Relaxed structures from a DFT study of Os on Si's site paired with one Si vacancy in OsSi (Pm-3m)

They can include metastable forms and reference structures, such as a clean host or a free molecule. Learned potentials proposed many of the starting structures, and made any amorphous part.

A periodic cell (Os55Si52), relaxed in r2SCAN:
107
Lattice="8.8077 8.8077 0 8.8077 0 8.8077 8.8077 0 -8.8077" pbc="T T T"
Os 10.377 1.469 -7.34
Si 13.215 4.324 -7.34
Si 16.139 7.336 -7.34
Os 14.679 5.885 -5.878
Os 17.578 8.794 -5.858
Os 11.729 2.997 -5.812
Os 14.7 2.968 -5.841
Os 20.537 8.748 -5.812
Si 13.215 1.469 -4.485
Si 7.331 1.469 -4.4
Si 10.277 1.469 -4.421
Si 10.29 4.401 -4.408
Si 13.229 4.418 -4.391
Si 16.135 4.38 -4.428
Si 13.205 7.349 -4.413
Si 16.137 7.329 -4.393
Si 19.098 7.344 -4.408
Os 5.871 0.006 -2.949
Os 11.757 0.003 -2.919
Os 14.679 0.007 -2.924
Os 8.809 2.939 -2.934
Os 11.757 2.935 -2.919
Os 14.679 2.931 -2.924
Os 8.808 5.873 -2.936
Os 11.741 5.873 -2.936
Os 14.677 5.873 -2.936
Os 17.615 5.873 -2.936
Os 20.549 5.873 -2.936
Os 17.617 8.807 -2.934
Si 7.332 1.469 -1.459
Si 10.277 1.469 -1.466
Si 13.208 1.469 -1.472
Si 16.139 1.469 -1.473
Si 10.276 4.401 -1.465
Si 13.205 4.396 -1.46
Si 16.137 4.416 -1.48
Si 19.097 4.401 -1.465
Si 10.29 7.344 -1.465
Si 13.229 7.327 -1.482
Si 19.083 7.344 -1.465
Si 22.013 7.349 -1.46
Si 4.407 1.469 -1.388
Si 7.327 4.38 -1.444
Si 16.134 7.365 -1.444
Os 20.537 2.997 -0.06
Os 11.729 8.748 -0.06
Os 8.814 0.008 0.007
Os 11.741 0.008 0.007
Os 14.669 0.003 0.001
Os 8.814 2.929 0.007
Os 11.741 2.929 0.007
Os 14.669 2.935 0.002
Os 5.892 2.968 -0.031
Os 17.578 2.951 -0.015
Os 8.809 5.87 -0.002
Os 11.757 5.855 0.001
Os 14.679 5.86 0.005
Os 17.617 5.875 -0.002
Os 20.564 5.89 0.002
Os 23.487 5.885 0.005
Os 14.7 8.777 -0.032
Os 26.385 8.794 -0.015
Si 7.235 1.469 1.468
Si 10.266 1.469 1.468
Si 13.207 1.469 1.467
Si 16.16 1.469 1.467
Si 7.332 4.395 1.468
Si 10.277 4.402 1.467
Si 13.208 4.408 1.468
Si 16.139 4.409 1.468
Si 19.084 4.388 1.468
Si 16.14 7.35 1.468
Si 19.084 7.343 1.468
Si 22.016 7.337 1.467
Si 10.277 7.357 1.468
Si 13.215 7.421 1.468
Os 8.814 0.008 2.928
Os 11.741 0.008 2.928
Os 14.669 0.003 2.933
Os 8.814 2.929 2.928
Os 11.741 2.929 2.928
Os 14.669 2.935 2.934
Os 8.809 5.87 2.937
Os 11.756 5.855 2.933
Os 14.679 5.86 2.93
Os 17.617 5.875 2.937
Os 20.564 5.89 2.933
Os 17.578 2.951 2.95
Os 14.7 8.777 2.966
Si 7.332 1.469 4.394
Si 10.277 1.469 4.401
Si 13.208 1.469 4.407
Si 10.276 4.401 4.4
Si 13.205 4.396 4.394
Si 16.138 4.416 4.415
Si 13.229 7.327 4.417
Si 19.083 7.344 4.4
Si 16.135 7.365 4.379
Os 11.757 0.003 5.854
Os 8.809 2.938 5.869
Os 11.757 2.935 5.854
Os 14.679 2.931 5.859
Os 14.677 5.873 5.871
Os 17.617 8.807 5.869
Si 13.229 4.418 7.326
Si 16.137 7.329 7.328
Si 10.277 1.469 7.356

A periodic cell (Os55Si52), relaxed in r2SCAN:
107
Lattice="8.8077 8.8077 0 8.8077 0 8.8077 8.8077 0 -8.8077" pbc="T T T"
Os 14.705 5.899 -8.78
Os 10.303 1.497 -7.37
Si 13.221 4.416 -7.437
Si 16.119 7.313 -7.359
Os 14.674 2.944 -5.86
Os 11.75 5.868 -5.86
Os 14.674 5.868 -5.862
Os 11.776 2.97 -5.84
Os 17.588 8.782 -5.848
Si 7.311 1.487 -4.379
Si 10.272 1.466 -4.428
Si 13.219 1.469 -4.394
Si 10.275 4.413 -4.394
Si 13.227 4.422 -4.396
Si 16.152 4.398 -4.412
Si 13.203 7.346 -4.412
Si 16.135 7.329 -4.394
Si 19.1 7.313 -4.379
Os 5.897 2.908 -2.965
Os 20.521 5.899 -2.964
Os 8.806 0 -2.932
Os 11.753 0.009 -2.926
Os 14.675 0.013 -2.935
Os 8.814 2.947 -2.926
Os 11.749 2.943 -2.936
Os 14.673 2.94 -2.933
Os 17.6 2.944 -2.933
Os 8.819 5.87 -2.935
Os 11.746 5.867 -2.933
Os 14.674 5.868 -2.933
Os 17.602 5.868 -2.934
Os 11.75 8.794 -2.933
Os 14.674 8.797 -2.933
Si 7.335 1.475 -1.466
Si 10.276 1.47 -1.47
Si 13.207 1.461 -1.467
Si 16.134 1.469 -1.478
Si 4.413 1.564 -1.481
Si 7.243 4.399 -1.464
Si 10.267 4.402 -1.467
Si 13.203 4.398 -1.463
Si 16.136 4.422 -1.487
Si 19.177 4.416 -1.481
Si 22.012 7.245 -1.464
Si 10.275 7.329 -1.478
Si 13.227 7.331 -1.487
Si 16.152 7.346 -1.463
Si 19.088 7.337 -1.466
Os 8.806 0.001 0.002
Os 11.742 0.019 -0.002
Os 14.666 0.009 -0.013
Os 5.907 2.906 0.029
Os 8.825 2.937 -0.002
Os 11.748 2.943 -0.008
Os 14.676 2.943 -0.008
Os 17.58 2.97 -0.035
Os 8.814 5.861 -0.012
Os 11.749 5.871 -0.008
Os 14.673 5.867 -0.006
Os 17.6 5.868 -0.01
Os 20.519 5.909 0.029
Os 11.776 8.774 -0.035
Os 14.674 8.794 -0.01
Si 4.386 1.472 1.463
Si 7.324 1.483 1.452
Si 10.274 1.468 1.467
Si 13.211 1.47 1.465
Si 16.168 1.466 1.469
Si 7.335 4.401 1.46
Si 10.276 4.405 1.465
Si 13.207 4.402 1.473
Si 16.134 4.413 1.466
Si 19.085 4.388 1.463
Si 13.219 7.329 1.466
Si 16.148 7.342 1.467
Si 19.096 7.326 1.452
Si 22.014 7.337 1.46
Si 10.272 7.362 1.468
Os 5.871 0 2.935
Os 8.807 0.002 2.933
Os 11.738 0.001 2.934
Os 14.672 0 2.935
Os 8.806 2.933 2.934
Os 11.742 2.937 2.915
Os 14.666 2.947 2.926
Os 8.806 5.867 2.935
Os 11.753 5.861 2.926
Os 14.675 5.87 2.922
Os 17.613 5.873 2.935
Os 17.584 2.958 2.964
Os 11.764 8.779 2.964
Si 7.34 1.467 4.4
Si 10.288 1.483 4.417
Si 13.207 1.475 4.405
Si 10.28 4.401 4.405
Si 16.126 4.416 4.422
Si 13.222 7.321 4.422
Si 16.13 7.324 4.418
Si 19.081 7.342 4.4
Si 13.205 4.399 4.497
Os 11.711 2.906 5.833
Os 14.704 5.898 5.844
Os 8.805 0 5.87
Si 16.126 7.321 7.326
Si 10.277 1.472 7.355
Os 11.768 2.963 8.78
Os 17.584 8.779 8.784

A periodic cell (Os55Si52), relaxed in r2SCAN:
107
Lattice="8.8077 8.8077 0 8.8077 0 8.8077 8.8077 0 -8.8077" pbc="T T T"
Os 10.296 1.469 -7.364
Si 13.222 4.416 -7.345
Si 16.138 7.333 -7.34
Os 14.675 2.934 -5.855
Os 14.678 5.874 -5.874
Os 17.611 5.869 -5.871
Os 11.773 2.961 -5.837
Os 17.589 8.784 -5.848
Si 7.327 1.469 -4.394
Si 10.275 1.469 -4.425
Si 13.219 1.469 -4.402
Si 10.273 4.413 -4.398
Si 13.226 4.418 -4.389
Si 16.152 4.398 -4.412
Si 19.081 7.333 -4.398
Si 13.202 7.356 -4.405
Si 16.113 7.35 -4.373
Os 14.703 8.783 -2.963
Os 8.813 0.005 -2.928
Os 11.747 0.004 -2.932
Os 14.671 0.006 -2.931
Os 8.815 2.934 -2.929
Os 11.749 2.934 -2.932
Os 14.672 2.932 -2.93
Os 17.597 2.935 -2.935
Os 8.807 5.871 -2.937
Os 11.748 5.859 -2.933
Os 14.673 5.863 -2.932
Os 17.615 5.875 -2.937
Os 20.555 5.886 -2.933
Si 7.237 1.469 -1.464
Si 10.267 1.469 -1.47
Si 13.207 1.469 -1.466
Si 16.143 1.469 -1.479
Si 7.338 4.39 -1.462
Si 10.276 4.399 -1.466
Si 13.202 4.404 -1.462
Si 16.13 4.418 -1.485
Si 19.086 4.416 -1.481
Si 10.278 7.33 -1.481
Si 19.084 7.348 -1.466
Si 22.01 7.343 -1.462
Si 13.232 7.42 -1.491
Si 16.146 7.355 -1.462
Os 8.819 0.01 -0.003
Os 11.744 0.013 -0.004
Os 14.673 0.004 -0.008
Os 8.82 2.929 -0.004
Os 11.745 2.925 -0.004
Os 14.673 2.934 -0.007
Os 5.902 2.97 0.032
Os 17.578 2.961 -0.033
Os 20.552 3.031 -0.004
Os 11.749 5.842 -0.008
Os 8.803 5.87 -0.004
Os 14.673 5.859 -0.007
Os 17.61 5.877 -0.004
Os 20.556 5.903 -0.008
Os 23.481 5.886 -0.007
Os 11.745 8.715 -0.004
Os 14.71 8.776 0.032
Si 4.374 1.469 1.362
Si 7.329 1.469 1.46
Si 10.275 1.469 1.466
Si 13.211 1.469 1.473
Si 16.166 1.469 1.466
Si 7.323 4.385 1.451
Si 10.274 4.403 1.466
Si 13.207 4.399 1.464
Si 16.138 4.413 1.467
Si 19.095 4.374 1.454
Si 13.222 7.33 1.463
Si 19.082 7.343 1.466
Si 22.014 7.347 1.464
Si 10.287 7.372 1.453
Si 16.131 7.361 1.451
Os 8.81 0.005 2.932
Os 11.745 0.01 2.921
Os 14.67 0.005 2.926
Os 8.808 2.933 2.932
Os 11.743 2.929 2.921
Os 14.668 2.933 2.927
Os 11.744 5.87 2.938
Os 14.678 5.871 2.934
Os 17.611 5.876 2.937
Os 20.552 5.877 2.938
Os 5.869 0.003 2.952
Os 17.588 2.962 2.96
Os 11.775 8.786 2.97
Si 7.339 1.469 4.402
Si 10.28 1.469 4.412
Si 10.29 4.385 4.418
Si 13.202 4.39 4.402
Si 16.114 4.396 4.435
Si 13.225 7.328 4.418
Si 16.152 7.348 4.396
Si 19.097 7.361 4.418
Si 13.204 1.469 4.504
Os 11.709 2.969 5.839
Os 14.704 2.963 5.845
Os 20.516 8.776 5.839
Os 8.788 0.004 5.873
Os 14.673 5.883 5.876
Si 13.231 4.326 7.317
Si 16.13 7.328 7.323
Si 10.379 1.469 7.367
Os 17.578 8.786 8.775

A periodic cell (Os55Si52), relaxed in r2SCAN:
107
Lattice="8.8077 8.8077 0 8.8077 0 8.8077 8.8077 0 -8.8077" pbc="T T T"
Os 10.724 1.141 -7.792
Si 13.227 4.448 -7.324
Si 16.151 7.334 -7.337
Os 8.849 0.012 -5.917
Os 11.731 2.926 -5.883
Os 11.74 5.859 -5.873
Os 14.668 5.887 -5.883
Os 17.612 5.877 -5.872
Os 5.894 0.003 -5.849
Os 20.609 8.756 -5.733
Si 10.265 1.479 -4.457
Si 7.338 1.446 -4.406
Si 13.218 1.475 -4.4
Si 10.292 4.388 -4.407
Si 13.202 4.397 -4.417
Si 16.146 4.421 -4.406
Si 13.214 7.334 -4.4
Si 19.077 7.334 -4.412
Si 16.146 7.362 -4.406
Os 8.781 0.003 -2.962
Os 5.826 0.012 -2.894
Os 14.659 0.011 -2.919
Os 8.83 2.93 -2.914
Os 11.756 2.916 -2.938
Os 14.688 2.936 -2.948
Os 11.747 5.841 -2.938
Os 14.679 5.877 -2.939
Os 17.623 5.887 -2.928
Os 20.532 8.79 -2.894
Si 7.287 1.479 -1.479
Si 10.271 1.471 -1.472
Si 13.207 1.477 -1.467
Si 16.14 1.475 -1.478
Si 7.337 4.388 -1.452
Si 10.272 4.415 -1.472
Si 13.223 4.423 -1.483
Si 16.157 4.397 -1.462
Si 19.064 4.448 -1.488
Si 10.271 7.34 -1.472
Si 16.14 7.334 -1.474
Si 19.087 7.366 -1.464
Si 22.007 7.365 -1.46
Si 13.068 7.512 -1.328
Os 3.952 1.141 -1.019
Os 26.281 8.756 -0.061
Os 11.742 0.122 -0.002
Os 5.861 2.925 -0.013
Os 8.805 2.916 0.013
Os 14.678 2.915 -0.016
Os 17.623 2.926 0.009
Os 11.742 3.025 -0.002
Os 20.549 3.281 -0.002
Os 8.806 5.841 0.003
Os 14.678 5.841 -0.007
Os 5.872 5.859 -0.004
Os 17.613 5.859 0
Os 11.742 5.966 -0.002
Os 20.55 6.042 -0.002
Os 17.658 8.79 -0.019
Os 23.441 8.79 0.016
Os 14.819 8.756 0.058
Si 10.416 7.511 1.324
Si 4.333 1.383 1.398
Si 16.147 4.388 1.449
Si 7.344 1.475 1.475
Si 10.277 1.477 1.463
Si 13.212 1.471 1.469
Si 16.197 1.479 1.475
Si 7.326 4.397 1.458
Si 10.26 4.423 1.48
Si 13.212 4.415 1.468
Si 19.023 4.391 1.524
Si 13.212 7.34 1.468
Si 16.164 7.32 1.49
Si 19.092 7.365 1.456
Si 22.012 7.366 1.461
Os 8.824 0.011 2.916
Os 5.852 2.937 2.916
Os 8.796 2.936 2.944
Os 11.727 2.916 2.935
Os 14.654 2.93 2.91
Os 11.737 5.841 2.934
Os 14.68 5.876 2.936
Os 17.614 5.887 2.933
Os 20.567 8.79 2.89
Os 5.892 0.021 2.956
Os 17.59 2.952 2.958
Si 7.338 1.466 4.402
Si 10.265 1.475 4.396
Si 10.282 4.397 4.413
Si 13.192 4.388 4.403
Si 16.146 4.355 4.402
Si 13.233 7.32 4.42
Si 16.146 7.35 4.402
Si 19.058 7.32 4.384
Si 13.219 1.479 4.453
Os 20.49 8.756 5.729
Os 8.784 0.021 5.848
Os 14.702 2.953 5.846
Os 8.824 2.937 5.888
Os 11.753 2.925 5.879
Os 11.744 5.859 5.869
Os 14.677 5.887 5.871
Os 17.611 5.876 5.868
Si 13.268 4.391 7.28
Si 16.128 7.32 7.314
Si 10.342 1.384 7.407
